Relaxed structures: KTlSe3

In KTlSe3, a fraction x of the Tl atoms was replaced by Ga. Every composition used one cell of 10 atoms with 2 of these sites, and the atoms and the lattice relaxed.

KTlSe3 (Cmc21), relaxed in OFR2 (VASP):
{"group": "Cmc2_1", "cell": {"a": 7.484, "b": 10.303, "c": 7.426}, "sites": [["K", "4a", 0, 0.0943, 0.0004], ["Se", "4a", 0, 0.2184, 0.4337], ["Se", "8b", 0.2464, 0.1611, 0.6282], ["Tl", "4a", 0, 0.4215, 0.8045]]}

KTlSe3 (Cmc21), relaxed in B1WC (VASP):
{"group": "Cmc2_1", "cell": {"a": 7.43, "b": 10.368, "c": 7.435}, "sites": [["K", "4a", 0, 0.092, 0.0009], ["Se", "4a", 0, 0.2186, 0.4345], ["Se", "8b", 0.2456, 0.1641, 0.6274], ["Tl", "4a", 0, 0.4182, 0.8048]]}

KTlSe3 (Cmc21), relaxed in LDA (CP2K):
{"group": "Cmc2_1", "cell": {"a": 7.362, "b": 10.087, "c": 7.242}, "sites": [["K", "4a", 0, 0.0928, 0.9991], ["Se", "4a", 0, 0.2231, 0.4275], ["Se", "8b", 0.2498, 0.3396, 0.1314], ["Tl", "4a", 0, 0.4231, 0.8056]]}

K2TlGaSe6 (Cm), relaxed in OFR2 (VASP):
{"group": "Cm", "cell": {"a": 10.122, "b": 7.52, "c": 7.411, "beta": 95.36}, "sites": [["Ga", "2a", 0.4977, 0, 0.3696], ["K", "2a", 0.1191, 0, 0.9809], ["K", "2a", 0.3749, 0.5, 0.4806], ["Se", "2a", 0.2156, 0, 0.432], ["Se", "2a", 0.2919, 0.5, 0.9496], ["Se", "4b", 0.1306, 0.2563, 0.5893], ["Se", "4b", 0.3816, 0.2383, 0.1259], ["Tl", "2a", 0.4763, 0, 0.8469]]}

K2TlGaSe6 (Cm), relaxed in B1WC (VASP):
{"group": "Cm", "cell": {"a": 10.246, "b": 7.45, "c": 7.427, "beta": 95.2}, "sites": [["Ga", "2a", 0.0031, 0.5, 0.3666], ["K", "2a", 0.1171, 0, 0.9854], ["K", "2a", 0.3778, 0.5, 0.4851], ["Se", "2a", 0.2167, 0, 0.4342], ["Se", "2a", 0.289, 0.5, 0.948], ["Se", "4b", 0.1342, 0.2537, 0.5908], ["Se", "4b", 0.3779, 0.2424, 0.122], ["Tl", "2a", 0.4721, 0, 0.8449]]}

K2TlGaSe6 (Cm), relaxed in HSE06 (VASP):
{"group": "Cm", "cell": {"a": 10.621, "b": 7.535, "c": 7.69, "beta": 95.15}, "sites": [["Ga", "2a", 0.0037, 0.5, 0.3646], ["K", "2a", 0.1212, 0, 0.9942], ["K", "2a", 0.375, 0.5, 0.4844], ["Se", "2a", 0.2094, 0, 0.4412], ["Se", "2a", 0.2969, 0.5, 0.9467], ["Se", "4b", 0.1312, 0.2497, 0.5898], ["Se", "4b", 0.3792, 0.2487, 0.1156], ["Tl", "2a", 0.4731, 0, 0.8481]]}

K2TlGaSe6 (Cm), relaxed in LDA (CP2K):
{"group": "Cm", "cell": {"a": 9.915, "b": 7.444, "c": 7.264, "beta": 95.56}, "sites": [["Ga", "2a", 0.0045, 0.5, 0.3723], ["K", "2a", 0.1129, 0, 0.9785], ["K", "2a", 0.382, 0.5, 0.4836], ["Se", "2a", 0.2219, 0, 0.4239], ["Se", "2a", 0.2838, 0.5, 0.9467], ["Se", "4b", 0.1377, 0.2587, 0.5922], ["Se", "4b", 0.3761, 0.2366, 0.1292], ["Tl", "2a", 0.4673, 0, 0.8421]]}

KGaSe3 (Cmc21), unstable to distortion according to a learned potential, relaxed in PBEsol (our DFT code):
{"group": "Cmc2_1", "cell": {"a": 8.035, "b": 9.881, "c": 6.75}, "sites": [["Ga", "4a", 0, 0.4238, 0.3707], ["K", "4a", 0, 0.1319, 0.9856], ["Se", "4a", 0, 0.1923, 0.5084], ["Se", "8b", 0.1876, 0.4095, 0.0652]]}

KGaSe3 (Cmc21), unstable to distortion according to a learned potential, relaxed in B1WC (VASP):
{"group": "Cmc2_1", "cell": {"a": 8.043, "b": 9.86, "c": 6.693}, "sites": [["Ga", "4a", 0, 0.4218, 0.3699], ["K", "4a", 0, 0.1287, 0.99], ["Se", "4a", 0, 0.1943, 0.5119], ["Se", "8b", 0.1837, 0.4081, 0.0616]]}

KGaSe3 (Cmc21), unstable to distortion according to a learned potential, relaxed in HSE06 (VASP):
{"group": "Cmc2_1", "cell": {"a": 8.151, "b": 9.966, "c": 6.783}, "sites": [["Ga", "4a", 0, 0.4185, 0.3735], ["K", "4a", 0, 0.1288, 0.9864], ["Se", "4a", 0, 0.1922, 0.5085], ["Se", "8b", 0.1784, 0.4092, 0.0633]]}
